Relaxed surfaces of Ba2Ti2Si3O12 (P213)

Miller indices refer to the conventional cell with roughly a = 9.9 Å. A slab's termination, or an adsorbate's site, needn't be the most stable one. Unless it was free, the lattice is the bulk crystal's, which may come from another functional.

A (201) slab (24 Ba, 144 O, 36 Si and 24 Ti atoms), relaxed in r2SCAN with the first 84 atoms held:
228
Lattice="9.9906 0 0 0 22.3396 0 0 0 29.2049" pbc="T T F"
O 4.947 9.892 12.3
O 2.065 13.683 12.294
Ti 0.858 15.254 12.335
O 4.804 7.335 12.368
Ti 5.853 11.553 12.402
O 7.06 13.125 12.443
O 9.942 16.916 12.437
O 9.799 19.472 12.369
O 9.515 2.611 12.835
O 9.742 9.871 12.784
O 5.73 19.349 12.767
O 1.997 1.73 12.938
O 9.316 14.266 12.854
O 6.947 15.628 12.948
Ti 6.387 17.505 12.863
O 0.048 22.267 12.903
Ba 2.964 19.197 12.995
O 7.709 21.245 13.013
Ti 3.603 0.622 13.119
Ti 4.137 5.619 13.102
O 8.039 4.903 13.171
O 7.277 10.418 13.184
O 5.244 21.893 13.21
Si 7.779 14.271 13.33
Si 9.519 18.193 13.319
Si 0.472 1.4 13.396
Si 6.288 20.672 13.531
O 2.302 9.172 13.605
Ba 4.309 14.717 13.792
O 7.994 18.025 13.858
Si 8.698 10.347 13.953
O 3.486 4.123 14.067
O 1.509 15.379 14.11
O 5.669 5.796 14.204
O 5.187 11.996 14.216
O 2.931 6.595 14.334
O 2.693 21.656 14.262
Ba 7.026 1.743 14.394
Ba 0.686 4.775 14.406
Si 7.207 5.413 14.485
O 9.256 11.752 14.553
O 5.471 17.272 14.581
O 0.476 18.472 14.624
O 4.26 1.652 14.651
Si 2.211 7.991 14.719
Ba 5.681 8.629 14.799
Ba 2.031 11.661 14.811
O 7.926 6.809 14.87
O 7.688 14.087 14.943
O 0.192 1.408 14.989
O 0.674 7.607 15.001
O 8.481 9.28 15.138
O 6.505 20.364 15.095
Si 3.703 3.057 15.252
O 2.998 17.718 15.347
Ba 9.305 21.026 15.413
O 7.297 4.232 15.6
Si 1.292 15.071 15.674
Si 5.467 12.004 15.809
Si 4.523 17.55 15.886
Si 2.784 21.473 15.875
O 2.282 2.986 16.021
O 3.044 8.5 16.034
O 0.249 13.851 15.995
Ti 9.133 7.785 16.103
Ti 8.599 12.781 16.086
O 2.713 14.499 16.192
Ba 7.96 16.546 16.21
O 6.992 11.673 16.267
O 5.043 13.476 16.302
Ti 1.392 18.238 16.342
O 1.951 20.115 16.256
O 4.747 3.532 16.421
O 4.519 10.792 16.37
O 0.735 16.394 16.438
O 4.321 21.477 16.351
O 2.065 0.279 16.761
Ti 0.858 1.85 16.802
O 9.799 6.069 16.837
O 4.804 16.271 16.836
O 4.947 18.828 16.768
O 9.942 3.512 16.905
Ti 5.853 20.489 16.87
O 7.06 22.061 16.911
O 3.19 19.02 7.546
O 9.755 9.364 7.613
O 7.801 5.021 7.773
Ba 1.573 11.044 7.769
O 6.379 10.681 7.986
O 9.919 15.701 8.154
O 7.65 1.91 8.354
O 6.835 7.463 8.364
O 4.934 12.807 8.39
O 0.327 12.945 8.425
O 2.34 14.652 8.432
O 0.352 1.354 8.737
Ba 0.797 18.013 8.681
Si 7.912 6.307 8.809
Si 0.691 14.465 8.818
Ti 7.365 3.631 8.929
O 8.254 18.101 8.874
Si 6.288 12.049 8.968
Ti 4.082 18.922 8.955
O 9.291 7.139 9.124
Si 9.553 8.794 9.057
Ti 6.568 9.24 9.056
O 7.473 13.08 9.075
Ti 3.693 13.822 9.243
O 5.893 19.46 9.216
O 3.131 22.218 9.247
Si 8.921 1.464 9.365
O 3.894 17.175 9.486
O 5.613 3.37 9.612
O 1.841 5.868 9.573
Ba 4.309 6.027 9.605
Ba 7.768 15.607 9.718
Ba 2.267 2.184 9.935
O 8.167 9.287 9.892
O 2.673 12.462 9.932
Si 7.302 18.884 9.883
O 8.867 3.096 10.002
O 0.649 9.523 10.041
O 5.26 8.509 10.099
O 7.523 5.435 10.168
O 2.963 19.71 10.268
Si 2.416 21.273 10.314
O 6.21 11.221 10.409
O 0.329 14.608 10.438
Ba 5.874 21.985 10.362
O 8.443 0.455 10.51
O 4.418 14.894 10.517
O 7.958 20.247 10.478
O 0.797 21.163 10.451
Ba 9.207 12.155 10.856
Si 3.774 16.378 10.886
O 2.919 8.642 10.979
Si 1.335 6.021 11.072
O 6.997 17.79 11.088
Si 5.489 3.138 11.278
O 2.258 16.31 11.392
O 0.141 4.953 11.529
Si 4.422 8.647 11.501
O 4.537 1.883 11.629
Si 2.731 12.422 11.562
Ti 9.241 21.107 11.571
O 0.715 7.417 11.731
O 3.046 21.832 11.733
Ti 8.675 3.834 11.762
O 4.984 4.586 11.752
Ti 1.375 9.269 11.838
O 6.971 2.859 11.86
O 2.623 5.6 11.969
O 1.899 11.123 11.992
O 4.291 12.483 11.952
Ba 8.178 7.542 12.084
O 4.614 16.963 12.129
Ba 3.183 5.862 17.121
O 9.609 18.78 17.076
O 6.894 2.281 17.213
O 7.618 7.804 17.236
O 9.287 0.92 17.253
O 1.976 10.545 17.345
Ti 6.37 4.135 17.367
Ti 3.679 9.57 17.443
O 5.711 5.987 17.474
O 9.979 8.818 17.453
O 8.042 13.911 17.472
Si 7.726 0.982 17.643
O 9.532 11.52 17.576
Ti 4.246 14.636 17.634
Si 9.417 4.757 17.704
O 5.136 8.451 17.675
O 7.253 19.434 17.813
Si 0.494 10.266 17.926
Si 6.33 7.382 18.133
O 2.002 17.954 18.117
O 7.914 4.762 18.226
Ba 4.212 1.249 18.349
Si 8.769 19.365 18.319
O 3.447 12.949 18.695
O 2.963 15.496 18.727
O 9.414 20.849 18.688
O 1.214 2.182 18.796
Ba 0.878 13.758 18.843
O 5.792 14.58 18.754
O 5.324 21.136 18.767
Si 7.411 14.47 18.891
O 7.959 16.034 18.937
O 2.527 7.969 19.037
O 0.265 4.895 19.106
O 5.644 3.88 19.164
O 3.872 10.308 19.203
O 7.668 0.942 19.272
O 3.172 4.116 19.313
Ba 7.263 11.22 19.27
Si 2.307 16.859 19.322
Ba 2.772 20.136 19.487
Ba 9.304 7.377 19.6
O 6.836 7.536 19.632
O 0.618 10.033 19.593
O 8.889 18.568 19.719
Si 3.925 11.94 19.84
O 8.126 13.525 19.958
O 0.898 16.283 19.989
Ti 8.688 21.921 19.962
O 2.478 0.324 20.13
Ti 1.573 4.164 20.149
Si 4.558 4.61 20.148
O 4.295 6.264 20.081
Si 1.293 1.355 20.237
Ti 9.078 16.821 20.25
Ti 2.37 9.773 20.276
O 3.258 17.642 20.331
Si 2.917 7.097 20.396
Si 5.686 21.279 20.387
O 5.347 12.049 20.468
Ba 5.792 17.731 20.524
O 5.322 0.458 20.78
O 9.929 0.597 20.815
O 1.84 5.941 20.841
O 7.335 21.091 20.773
O 2.655 11.494 20.851
O 4.924 20.042 21.051
O 1.384 2.722 21.219
Ba 6.569 2.36 21.436
O 2.806 8.383 21.432
O 4.76 4.039 21.592
O 8.186 16.723 21.659

A (201) slab (40 Ba, 240 O, 60 Si and 40 Ti atoms), relaxed in r2SCAN with the first 84 atoms held:
380
Lattice="9.9906 0 0 0 22.3396 0 0 0 38.1407" pbc="T T F"
O 2.065 0.279 16.761
Ti 0.858 1.85 16.802
O 9.799 6.069 16.837
O 4.804 16.271 16.836
O 4.947 18.828 16.768
O 9.942 3.512 16.905
Ti 5.853 20.489 16.87
O 7.06 22.061 16.911
O 5.73 5.945 17.235
O 9.316 0.862 17.321
Ti 6.387 4.101 17.331
O 9.515 11.547 17.303
O 9.742 18.807 17.252
O 6.947 2.224 17.416
O 0.048 8.864 17.371
O 1.997 10.666 17.406
Ba 2.964 5.794 17.463
O 7.709 7.841 17.48
Ti 3.603 9.558 17.587
O 8.039 13.839 17.639
Ti 4.137 14.555 17.57
O 5.244 8.489 17.678
O 7.277 19.354 17.652
Si 7.779 0.867 17.798
Si 9.519 4.79 17.786
Si 0.472 10.336 17.864
Si 6.288 7.269 17.998
O 2.302 18.108 18.073
Ba 4.309 1.314 18.26
O 7.994 4.622 18.326
Si 8.698 19.283 18.421
O 3.486 13.059 18.535
O 1.509 1.976 18.578
O 2.693 8.252 18.73
O 5.669 14.732 18.672
O 5.187 20.932 18.684
O 2.931 15.53 18.802
Ba 7.026 10.679 18.862
Ba 0.686 13.711 18.874
O 5.471 3.868 19.048
Si 7.207 14.349 18.953
O 9.256 20.687 19.021
O 0.476 5.068 19.092
O 4.26 10.588 19.119
Si 2.211 16.927 19.187
O 7.926 15.745 19.338
Ba 5.681 17.565 19.267
Ba 2.031 20.596 19.279
O 7.688 0.684 19.411
O 0.192 10.344 19.457
O 0.674 16.543 19.469
O 6.505 6.96 19.563
O 8.481 18.216 19.606
Si 3.703 11.993 19.72
O 2.998 4.314 19.815
Ba 9.305 7.622 19.881
Si 1.292 1.667 20.142
O 7.297 13.168 20.068
Si 2.784 8.069 20.343
Si 5.467 20.94 20.277
Si 4.523 4.146 20.354
O 0.249 0.447 20.463
O 2.282 11.922 20.489
O 3.044 17.436 20.502
Ti 9.133 16.721 20.571
Ti 8.599 21.717 20.554
O 2.713 1.095 20.66
Ba 7.96 3.142 20.678
O 1.951 6.711 20.724
O 6.992 20.609 20.735
O 5.043 0.072 20.77
Ti 1.392 4.834 20.81
O 4.321 8.074 20.819
O 4.519 19.728 20.837
O 0.735 2.991 20.906
O 4.747 12.468 20.889
O 4.947 5.424 21.236
O 2.065 9.215 21.229
O 4.804 2.867 21.304
Ti 5.853 7.086 21.338
Ti 0.858 10.786 21.27
O 9.799 15.004 21.305
O 7.06 8.657 21.379
O 9.942 12.448 21.373
O 0.047 9.495 7.49
O 3.269 18.262 7.556
O 7.598 5.193 7.755
Ba 1.81 11.207 7.859
O 5.943 10.74 8.101
O 9.839 15.736 8.125
O 7.593 2.072 8.324
O 6.647 7.67 8.384
O 0.259 13.003 8.353
O 2.288 14.736 8.465
Ba 0.627 18.074 8.502
Si 7.76 6.504 8.748
O 4.674 12.956 8.774
Si 0.634 14.504 8.768
O 8.077 18.094 8.799
O 0.269 1.624 8.893
Ti 7.254 3.777 8.938
O 9.188 7.297 8.89
Si 9.605 8.92 8.882
Ti 3.876 18.886 8.979
Si 6.025 12.094 9.096
O 7.308 13.011 9.106
Ti 6.466 9.388 9.211
O 5.694 19.376 9.282
O 3.003 0.533 9.44
Si 8.796 1.619 9.415
O 2.755 20.267 9.39
Ba 7.551 15.581 9.524
O 8.213 9.563 9.6
Ti 3.517 14.131 9.591
Ba 4.409 6.228 9.689
O 5.62 3.433 9.757
O 1.998 5.598 9.832
Si 7.173 18.884 9.846
O 4.759 15.608 9.905
O 0.687 9.529 9.978
Ba 2.074 2.759 10.119
O 8.586 3.2 10.139
O 7.382 5.702 10.138
O 2.382 12.687 10.11
Si 2.329 21.642 10.179
Ba 5.7 22.106 10.21
O 3.131 17.754 10.327
O 0.318 14.643 10.405
O 7.885 20.249 10.374
O 8.283 0.516 10.471
O 6.053 11.177 10.498
O 0.732 21.444 10.474
O 5.611 8.523 10.614
Ba 9.182 12.091 10.721
O 3.062 8.516 10.92
Si 3.836 16.443 10.965
O 6.883 17.79 11.064
Si 1.283 5.954 11.211
O 2.758 15.255 11.292
Si 5.363 3.223 11.414
O 0.565 7.394 11.497
Ti 9.147 21.18 11.469
O 0.133 4.821 11.563
O 3.159 21.598 11.643
O 4.534 1.862 11.697
O 4.571 4.595 11.72
Ti 1.402 9.133 11.743
Si 2.634 12.359 11.67
Si 4.426 8.668 11.77
O 2.117 10.867 11.942
O 4.217 12.673 11.917
Ti 8.601 3.823 11.955
Ba 8.052 7.583 12.082
O 6.798 3.124 12.172
Ti 0.856 15.08 12.232
O 0.401 16.961 12.242
O 9.842 19.521 12.229
O 4.52 16.919 12.337
O 2.342 5.808 12.433
Ti 5.771 11.572 12.444
O 7.041 13.003 12.394
O 4.71 9.979 12.643
O 1.71 13.252 12.648
O 1.976 1.621 12.743
O 4.745 7.348 12.652
O 9.731 9.78 12.713
O 9.188 14.434 12.708
O 9.458 2.515 12.832
Ti 6.373 17.51 12.845
O 5.634 19.354 12.823
O 6.778 15.565 12.864
Ba 2.837 19.171 12.905
O 7.688 21.203 12.893
O 9.92 22.233 12.935
Ti 3.59 0.522 13.031
O 7.246 10.371 13.093
Si 9.681 18.157 13.111
Si 7.67 14.258 13.231
O 5.289 21.962 13.213
O 8.201 5.077 13.299
Ti 4.004 5.605 13.299
Si 0.51 1.31 13.355
O 2.283 8.8 13.477
Si 6.284 20.676 13.49
O 8.146 17.837 13.583
Si 8.692 10.332 13.856
Ba 4.257 14.723 13.906
O 1.524 15.369 14.031
O 3.395 4.028 14.1
O 5.684 5.501 14.137
O 5.223 12.047 14.226
O 2.68 21.683 14.25
Ba 6.856 1.611 14.539
Ba 0.776 4.689 14.498
O 9.222 11.723 14.503
O 0.509 18.492 14.514
O 4.208 1.61 14.603
Si 7.208 5.389 14.582
O 5.653 17.303 14.681
O 3.073 6.488 14.835
Si 2.209 7.871 14.781
Ba 1.982 11.385 14.774
O 7.662 14.042 14.85
O 0.353 1.482 14.95
Ba 5.709 8.697 14.924
O 7.752 6.855 14.984
O 0.649 7.489 14.972
O 8.515 9.247 15.051
O 6.546 20.41 15.07
Si 3.707 2.99 15.279
O 3.042 17.707 15.327
Ba 9.289 20.948 15.3
Si 1.295 15.065 15.598
O 7.399 4.207 15.658
Si 5.481 12.021 15.827
O 0.201 13.885 15.934
Si 4.569 17.551 15.875
Si 2.784 21.48 15.864
O 2.942 8.68 15.999
Ti 8.604 12.792 16.046
Ti 9.124 7.782 16.109
Ba 7.984 16.537 16.12
O 2.362 2.985 16.171
O 2.691 14.502 16.192
O 1.958 20.112 16.221
O 4.845 3.468 16.35
O 7.001 11.657 16.263
O 5.064 13.487 16.319
O 0.749 16.412 16.348
Ti 1.416 18.23 16.307
O 4.327 21.487 16.333
O 4.54 10.802 16.373
O 9.84 5.468 21.791
O 9.322 9.789 21.808
Ti 6.411 13.045 21.834
O 5.745 14.863 21.793
O 0.069 17.788 21.821
O 9.535 20.473 21.768
O 6.954 11.163 21.92
O 7.686 16.774 21.949
O 2.006 19.619 21.878
Ti 4.129 1.153 22.032
O 7.357 5.951 21.97
Ba 2.988 14.738 22.021
O 7.937 0.256 22.142
Ti 3.609 18.483 22.094
O 5.196 17.39 22.207
Si 7.779 9.796 22.277
Si 9.564 13.724 22.266
Si 0.486 19.254 22.314
O 2.404 4.729 22.483
Si 6.291 16.211 22.543
Ba 4.293 10.328 22.841
O 8.037 13.568 22.814
Si 8.702 5.946 22.861
O 1.551 10.865 23.071
O 3.52 22.029 23.09
Ba 0.714 0.239 23.216
O 5.644 1.447 23.168
O 2.757 2.081 23.157
O 5.348 7.453 23.191
O 8.068 2.447 23.305
O 2.666 17.234 23.291
Si 7.204 1.065 23.36
Ba 6.978 19.89 23.367
O 9.203 7.326 23.538
O 0.658 13.972 23.46
Si 2.213 3.547 23.559
Ba 5.771 4.247 23.643
Ba 1.861 7.325 23.602
O 5.505 12.783 23.627
O 4.226 19.552 23.638
O 7.675 9.592 23.891
O 0.227 19.229 23.915
O 0.688 3.435 24.004
O 8.39 4.908 24.041
O 6.52 15.906 24.11
Ba 9.253 16.553 24.234
Si 3.696 20.944 24.284
O 3.151 13.438 24.558
O 7.278 0.136 24.664
Si 1.289 10.599 24.651
Ti 8.999 3.331 24.842
O 3.206 3.858 24.841
Si 5.505 7.626 24.786
O 0.294 9.313 24.928
Si 2.674 17.017 24.91
Si 4.686 13.119 25.03
O 2.25 20.904 25.047
Ti 8.585 8.414 25.11
O 4.925 9.043 25.205
O 2.692 10.073 25.247
Ba 7.832 12.104 25.236
O 4.463 6.421 25.308
O 0.639 11.921 25.318
Ti 1.378 13.765 25.296
O 1.783 15.711 25.277
O 6.972 7.315 25.398
O 4.193 16.841 25.433
O 4.736 21.495 25.427
O 9.74 1.588 25.488
O 6.705 18.024 25.493
O 9.705 21.296 25.498
O 7.337 3.128 25.707
O 2.046 18.272 25.746
Ti 0.776 19.703 25.697
O 9.515 14.357 25.804
O 4.846 11.754 25.911
O 5.396 14.315 25.899
Ti 5.851 16.196 25.909
O 1.802 5.812 25.969
Ba 3.057 1.353 26.059
Ti 3.606 5.113 26.185
O 9.213 18.602 26.224
O 7.113 20.409 26.199
Si 9.421 0.268 26.371
O 9.566 4.341 26.421
O 9.529 7.073 26.444
Ti 6.397 22.142 26.397
O 8.154 9.677 26.498
Si 7.629 18.917 26.471
O 5.56 1.542 26.643
O 5.128 4.115 26.577
Si 0.368 5.713 26.727
Ti 4.152 10.096 26.671
O 7.753 16.02 26.849
Si 6.279 2.981 26.93
O 1.888 13.485 27.076
O 8.057 0.419 27.221
Si 8.831 14.832 27.176
Ba 4.187 19.185 27.42
O 0.616 0.413 27.527
O 1.058 20.098 27.643
O 3.288 8.42 27.67
O 5.727 9.832 27.667
O 5.313 16.632 27.736
O 2.89 11.026 27.767
O 8.127 13.521 27.814
Ba 0.704 9.17 27.931
O 2.386 3.234 28.003
O 3.591 5.735 28.002
Ba 7.07 6.177 28.022
Si 7.325 9.633 27.962
O 7.378 18.588 28.031
O 9.754 15.667 28.235
O 5.683 21.746 28.163
O 6.993 3.338 28.309
Si 2.177 12.391 28.295
O 0.625 5.503 28.384
Ba 9.404 2.708 28.451
Ti 8.513 17.144 28.549
O 3.218 21.713 28.541
Ba 2.556 15.695 28.616
Si 3.801 7.316 28.726
O 7.999 8.403 28.701
O 7.75 11.009 28.751
O 0.699 11.899 28.859
Ti 1.47 21.887 28.93
O 2.312 18.265 29.035
Si 1.03 19.182 29.045
Ti 2.258 5.159 29.203
O 5.264 7.312 29.248
Ti 8.871 12.39 29.162
Si 4.61 0.016 29.259
O 4.193 1.639 29.25
O 3.081 13.181 29.342
Si 2.765 2.432 29.393
Si 5.629 16.772 29.373
O 9.669 18.319 29.367
Ba 5.622 13.201 29.639
O 7.283 16.539 29.676
O 1.652 1.265 29.757
O 2.598 6.864 29.817
O 5.255 18.272 29.788
O 4.843 15.539 30.015
O 0.948 20.535 30.039
Ba 6.806 20.069 30.281
O 2.602 3.743 30.386
O 8.265 13.014 30.585
O 5.042 21.781 30.651

A (100) slab (16 Ba, 96 O, 24 Si and 16 Ti atoms), relaxed in r2SCAN with the first 92 atoms held:
152
Lattice="9.9906 0 0 0 9.9906 0 0 0 35.8775" pbc="T T F"
O 6.992 7.688 12.209
Ba 5.681 4.309 12.258
O 8.481 5.043 12.269
O 8.039 0.249 12.467
Si 2.211 3.703 12.472
O 4.519 6.947 12.695
O 2.931 2.282 12.752
O 0.674 3.486 12.895
O 5.669 1.509 12.992
O 7.926 2.713 13.135
O 9.515 8.039 13.192
Si 7.207 1.292 13.415
O 3.044 4.747 13.419
Ba 0.686 0.686 13.629
O 3.486 9.942 13.618
O 1.997 7.297 13.678
Ti 9.133 4.137 13.801
Si 0.472 7.207 14.236
Ti 3.603 6.387 14.335
O 0.048 5.669 14.453
O 7.297 0.735 14.94
O 5.244 5.471 14.895
O 7.709 4.804 15.008
Ba 7.026 7.96 14.974
O 9.799 2.931 15.225
O 4.26 7.994 15.246
Si 3.703 9.519 15.155
O 5.73 2.998 15.637
Si 6.288 4.523 15.727
O 0.192 7.926 15.657
Ba 2.964 2.964 15.908
O 2.693 5.73 15.942
O 2.282 9.799 15.874
O 4.747 0.476 15.988
O 9.942 0.674 16.429
Ti 6.387 1.392 16.547
Si 9.519 2.211 16.646
Ti 0.858 9.133 17.081
O 7.994 2.302 17.204
O 6.505 4.947 17.265
Ba 9.305 5.681 17.253
Si 2.784 6.288 17.467
O 6.947 9.742 17.463
O 0.476 3.044 17.69
O 2.065 7.709 17.747
O 4.321 6.505 17.891
O 9.316 8.481 17.987
O 7.06 7.277 18.13
O 5.471 1.951 18.187
O 1.951 5.244 18.415
Si 7.779 8.698 18.411
O 1.509 0.048 18.613
Ba 4.309 9.305 18.625
O 2.998 2.693 18.674
Ti 5.853 5.853 18.797
Si 4.523 2.784 19.231
Ti 1.392 3.603 19.331
O 4.947 4.321 19.448
O 9.742 4.519 19.89
O 7.688 9.256 19.936
Ba 7.96 2.031 19.97
O 7.277 5.187 20.003
Si 1.292 0.472 20.15
O 0.735 1.997 20.241
O 5.187 7.06 20.221
O 9.256 6.992 20.632
O 4.804 2.065 20.652
Si 8.698 5.467 20.723
O 2.713 0.192 20.869
O 2.302 4.26 20.937
Ba 2.031 7.026 20.903
O 0.249 9.515 20.983
O 5.043 9.316 21.425
Ti 8.599 8.599 21.542
Si 5.467 7.779 21.642
Ti 4.137 0.858 22.076
Ba 5.681 4.309 22.248
O 6.992 7.688 22.199
O 8.481 5.043 22.26
O 8.039 0.249 22.458
Si 2.211 3.703 22.462
O 2.931 2.282 22.742
O 4.519 6.947 22.685
O 0.674 3.486 22.886
O 5.669 1.509 22.982
O 7.926 2.713 23.126
O 9.515 8.039 23.183
Si 7.207 1.292 23.406
O 3.044 4.747 23.41
Ba 0.686 0.686 23.62
O 3.486 9.942 23.608
O 1.997 7.297 23.669
O 4.326 6.77 7.718
O 7.217 6.725 7.98
O 1.249 4.173 8.229
O 5.766 1.682 8.401
Ti 5.534 5.992 8.627
Ba 4.337 9.435 8.609
O 3.177 2.269 8.726
O 4.984 4.252 8.99
O 1.856 8.825 8.989
Si 4.701 2.632 9.156
O 0.645 1.258 9.253
Ba 2.161 6.301 9.296
Ti 1.528 2.984 9.371
Si 8.014 6.818 9.371
Ba 8.011 1.388 9.648
O 9.493 6.231 9.922
O 7.974 8.338 9.911
Si 1.337 9.953 9.995
O 7.301 5.441 10.101
O 9.333 3.503 10.174
O 5.19 7.02 10.191
O 4.855 2.259 10.749
Si 8.78 4.883 10.695
O 2.596 0.441 10.915
O 2.228 4.063 10.869
O 0.138 9.451 11.016
O 5.057 9.329 11.325
Si 5.419 7.782 11.641
Ti 8.589 8.64 11.733
Ti 4.095 0.908 12.059
Ti 9.09 4.087 23.819
Ti 3.593 6.346 24.145
Si 0.424 7.204 24.236
O 0.062 5.657 24.553
O 5.133 5.535 24.861
O 7.223 0.933 25.009
O 7.592 4.554 24.963
O 9.85 2.736 25.129
Si 3.784 0.112 25.182
O 4.338 1.493 25.704
O 0.195 7.966 25.686
O 2.305 9.545 25.776
Si 6.333 5.032 25.883
O 2.979 6.648 25.967
O 4.498 8.755 25.956
Ba 3.015 3.607 26.23
Ti 6.523 2.011 26.507
Si 3.019 8.168 26.507
O 5.64 3.737 26.624
Ba 7.156 8.685 26.581
Si 9.696 2.363 26.722
O 9.979 0.743 26.888
O 6.852 6.16 26.889
O 8.173 2.726 27.152
Ba 9.332 5.551 27.269
Ti 0.538 8.993 27.25
O 0.771 3.313 27.477
O 6.244 0.822 27.649
O 2.222 8.261 27.897
O 9.321 8.215 28.159

A (110) slab (16 Ba, 96 O, 24 Si and 16 Ti atoms), relaxed in r2SCAN with the first 56 atoms held:
152
Lattice="9.9906 0 0 0 14.1288 0 0 0 29.5495" pbc="T T F"
O 4.26 4.024 12.239
O 0.192 3.686 12.482
O 3.486 6.554 12.465
O 1.951 13.968 12.535
Si 2.784 1.247 12.603
O 4.947 12.585 12.614
Ba 0.686 7.064 12.993
O 4.321 1.101 13.056
O 5.669 8.098 13.124
O 9.742 12.413 13.066
Ti 5.853 0 13.236
Si 3.703 5.167 13.253
Si 7.207 7.645 13.27
O 2.931 8.813 13.501
O 2.302 11.489 13.623
O 7.277 12.804 13.618
O 7.06 1.478 13.772
O 2.065 2.054 13.806
O 2.282 4.857 13.96
O 7.297 6.172 13.955
O 7.926 8.848 14.077
Ti 0.858 3.532 14.342
Si 2.211 10.016 14.308
Si 8.698 12.494 14.325
O 9.316 2.431 14.522
O 4.747 5.249 14.512
O 0.674 9.563 14.454
Ba 5.681 10.597 14.585
Si 7.779 2.285 14.975
O 6.947 3.693 15.043
O 9.942 5.076 14.964
O 8.481 11.107 15.112
O 5.187 13.975 15.096
O 9.256 13.637 15.339
Ba 4.309 2.562 15.555
Ti 6.387 5.501 15.555
Ti 9.133 9.383 15.555
Ba 2.031 13.469 15.555
O 9.799 7.523 15.709
O 3.044 10.084 15.716
O 5.73 7.28 16.047
O 1.509 3.09 16.066
Si 9.519 6.01 16.205
Ba 2.964 7.064 16.215
O 7.688 1.601 16.448
Si 5.467 13.479 16.61
O 7.994 5.68 16.663
O 4.519 12.152 16.759
O 7.709 9.001 16.88
O 6.992 13.021 16.94
Ti 8.599 0 17.119
O 5.471 4.736 17.111
O 0.048 10.006 17.099
Si 6.288 8.294 17.19
O 5.244 9.553 17.271
O 0.249 1.043 17.371
O 0.23 3.148 7.399
O 6.889 12.281 7.663
Ba 2.152 5.345 7.939
O 9.606 11.93 7.94
O 4.553 7.06 7.997
O 9.773 6.423 8.264
Si 8.095 11.367 8.306
O 9.675 0.414 8.432
Ti 9.247 2.284 8.445
O 7.367 2.465 8.485
O 5.399 0.593 8.597
Ba 4.226 9.51 8.646
O 3.263 3.03 8.724
O 1.771 9.813 8.754
O 7.736 9.927 8.765
Ba 2.63 0.637 8.978
Si 9.644 13.085 9.132
Ti 6.397 13.26 9.181
O 7.002 6.379 9.306
Si 5.357 6.563 9.293
Si 6.308 1.722 9.449
Ti 8.875 6.83 9.618
O 8.182 12.456 9.744
O 4.676 5.172 9.826
O 5.328 12.11 10.022
O 9.802 2.797 10.148
Si 1.289 9.317 10.173
Ti 3.713 3.597 10.339
O 9.968 8.308 10.289
O 7.082 0.553 10.371
O 5.474 2.657 10.408
O 0.658 13.178 10.357
O 1.903 4.557 10.497
O 5.1 7.72 10.455
O 9.388 5.379 10.747
Si 0.424 4.117 10.942
O 2.557 8.565 10.881
O 2.96 12.007 10.916
O 2.729 1.93 11.136
O 0.769 10.527 11.239
Ba 8.128 10.058 11.39
Si 4.451 11.68 11.376
Ba 6.814 4.715 11.678
O 4.823 10.16 11.68
O 7.972 7.489 11.86
Ti 4.107 8.239 11.971
Ti 1.404 12.129 12
Ba 9.424 0.988 12.204
Si 1.452 2.112 17.355
O 5.188 0.637 17.543
O 2.77 1.207 17.465
O 0.449 5.773 17.544
Ti 3.667 10.603 17.6
O 1.99 11.699 17.695
O 9.588 12.651 17.859
Si 0.461 11.29 17.98
Ba 7.809 3.525 18.101
O 3.124 5.343 18.195
Si 4.528 4.552 18.434
O 2.665 8.873 18.351
O 4.403 2.984 18.626
O 1.303 3.065 18.715
O 6.543 7.627 18.676
O 8.164 0.759 18.894
Ba 9.219 8.229 18.89
Ti 4.319 1.098 19.112
Ti 1.372 5.289 19.161
O 4.014 10.965 19.36
O 0.176 10.826 19.542
O 3.808 13.543 19.606
O 5.385 5.126 19.726
O 1.502 6.993 19.725
Si 2.584 8.259 19.846
O 9.623 4.708 19.986
Ba 0.711 14.005 19.995
Ti 5.604 6.943 20.131
O 5.861 1.246 20.236
Si 7.475 1.091 20.322
Si 1.875 2.893 20.3
O 2.824 1.638 20.396
O 3.99 7.716 20.415
Si 3.884 12.16 20.47
O 7.947 2.712 20.615
O 2.323 4.405 20.575
O 1.854 9.102 21.027
O 2.338 12.093 21.137
O 0.529 2.547 21.194
Si 9.26 3.627 21.183
Ti 1.071 10.747 21.182
O 8.117 0.119 21.413
O 6.538 6.781 21.541
O 5.032 12.081 21.555
Ba 6.304 4.312 22.188
Ba 7.341 12.06 22.216
O 9.78 11.027 22.284
O 8.702 4.235 22.519
